Relaxed structures: Cmc21 WP2(010) on Im-3m W(100)

2 cells of WP2(010) on 3 of W(100), with [100] along [001]; the film is strained by −0.4% and −4.7% in the plane and +1.1% along its normal. The learned potential PET-MAD placed the film on the substrate, for up to three pairs of terminations. DFT then relaxed up to 6 Å on each side of the interface, with the rest of the substrate held and the rest of the film rigid, and the same atoms of each slab alone.

The interface (24 P and 36 W atoms), relaxed in r2SCAN+rVV10:
60
Lattice="3.1589 0 0 0 9.4765 0 0 0 43.2" pbc="T T F"
W 1.586 1.579 7.514
W 1.586 4.738 7.514
W 1.586 7.897 7.514
W 0.002 0.001 8.909
W 0.002 3.159 8.909
W 0.002 6.318 8.909
W 1.58 1.579 10.56
W 1.58 4.738 10.56
W 1.58 7.897 10.56
W 0 0 12.103
W 0 3.159 12.103
W 0 6.318 12.103
W 1.58 1.588 13.683
W 1.579 4.752 13.69
W 1.579 7.896 13.693
W 0 3.189 15.245
W 0 9.465 15.245
W 0 6.316 15.305
W 1.58 1.595 16.743
W 1.58 7.875 16.82
W 1.58 4.778 16.882
W 0.001 0.092 18.384
W 0 3.133 18.352
W 0.001 5.916 18.965
P 1.58 7.821 19.298
P 1.58 1.761 19.522
P 1.581 5.321 20.963
W 0.001 3.51 21.075
W 0.001 8.291 21.105
P 1.581 0.634 21.333
P 1.581 3.043 22.874
P 1.581 7.703 22.901
W 0.001 5.882 22.989
W 0.001 1.193 23.139
P 1.581 4.553 24.351
P 1.581 9.238 24.383
P 0.001 2.143 25.398
P 0.001 6.882 25.398
W 1.581 3.517 26.67
W 1.581 8.256 26.67
P 0.003 0.613 26.891
P 0.003 5.351 26.891
P 0.003 2.99 28.504
P 0.003 7.728 28.504
W 1.582 1.154 28.723
W 1.582 5.892 28.723
P 0.001 4.524 30
P 0.001 9.262 30
P 1.582 2.176 31.015
P 1.582 6.915 31.015
W 0.004 3.543 32.323
W 0.004 8.281 32.323
P 1.585 0.641 32.48
P 1.585 5.379 32.48
W 0.006 1.151 34.242
W 0.006 5.889 34.242
P 1.585 3.039 34.282
P 1.585 7.777 34.282
P 1.585 4.684 35.733
P 1.585 9.422 35.733

The strained slab of Cmc21 WP2(010) alone (24 P and 12 W atoms), relaxed in r2SCAN+rVV10:
36
Lattice="3.1589 0 0 0 9.4765 0 0 0 30.24" pbc="T T F"
P 1.58 2.275 7.059
P 1.58 7.013 7.059
W 0.001 3.528 8.521
W 0.001 8.266 8.521
P 1.581 0.705 8.604
P 1.581 5.443 8.604
P 1.581 3.065 10.316
P 1.58 7.803 10.316
W 0.001 1.22 10.5
W 0.001 5.958 10.5
P 1.58 4.569 11.8
P 1.58 9.307 11.8
P 3.158 2.18 12.821
P 3.158 6.919 12.821
W 1.579 3.554 14.093
W 1.579 8.293 14.093
P 0.001 0.65 14.314
P 0.001 5.388 14.314
P 0.001 3.027 15.927
P 0.001 7.765 15.927
W 1.58 1.191 16.146
W 1.58 5.929 16.146
P 3.158 4.561 17.423
P 3.158 9.299 17.423
P 1.58 2.213 18.438
P 1.58 6.952 18.438
W 0.001 3.58 19.746
W 0.001 8.319 19.746
P 1.583 0.678 19.903
P 1.583 5.417 19.903
W 0.004 1.188 21.665
P 1.583 3.076 21.705
W 0.004 5.926 21.665
P 1.583 7.814 21.705
P 1.583 4.721 23.156
P 1.583 9.459 23.156
